Relaxed surfaces of Al2SbBi (R3m)

Miller indices refer to the conventional cell with roughly a = 4.4 Å, c = 21.7 Å. A slab's termination, or an adsorbate's site, needn't be the most stable one. Unless it was free, the lattice is the bulk crystal's, which may come from another functional.

A (11-20) slab (8 Al, 4 Bi and 4 Sb atoms), relaxed in RPBE:
16
Lattice="7.8178 0 0 -2.6049 7.3694 0 0 0 21.2291" pbc="T T F"
Bi 2.595 3.719 6.821
Sb 7.812 0.013 7.039
Al 2.323 1.134 7.835
Al 4.953 4.811 7.854
Al 1.45 4.463 9.287
Al 6.733 0.843 9.398
Sb -1.144 3.595 9.544
Bi 1.467 7.268 9.592
Bi 2.77 3.583 11.637
Sb -2.446 7.279 11.685
Al 5.431 4.527 11.831
Al 2.752 0.778 11.943
Al 6.256 1.126 13.375
Al 1.021 4.818 13.394
Sb 6.51 3.698 14.19
Bi 3.897 0.034 14.408

A (11-20) slab with N added as an adsorbate (8 Al, 4 Bi, 1 N and 4 Sb atoms, net moment 1 μB), relaxed in RPBE with the first 8 atoms held:
17
Lattice="-2.6049 7.3694 0 -7.8178 0 0 0 0 21.2291" pbc="T T F"
Bi -5.223 3.719 5.571
Sb -0.006 0.013 5.789
Al -5.495 1.134 6.585
Al -2.865 4.811 6.604
Al -6.368 4.463 8.037
Al -1.084 0.843 8.148
Sb -8.962 3.595 8.294
Bi -6.35 7.268 8.342
Bi -5.097 3.592 10.441
Sb -10.287 7.322 10.49
Al -5.092 0.782 10.653
Al -2.354 4.494 10.651
N -8.976 3.579 11.785
Al -1.222 1.653 12.193
Al -7.186 4.259 12.221
Bi -6.208 7.183 12.765
Sb -8.675 3.344 14.192
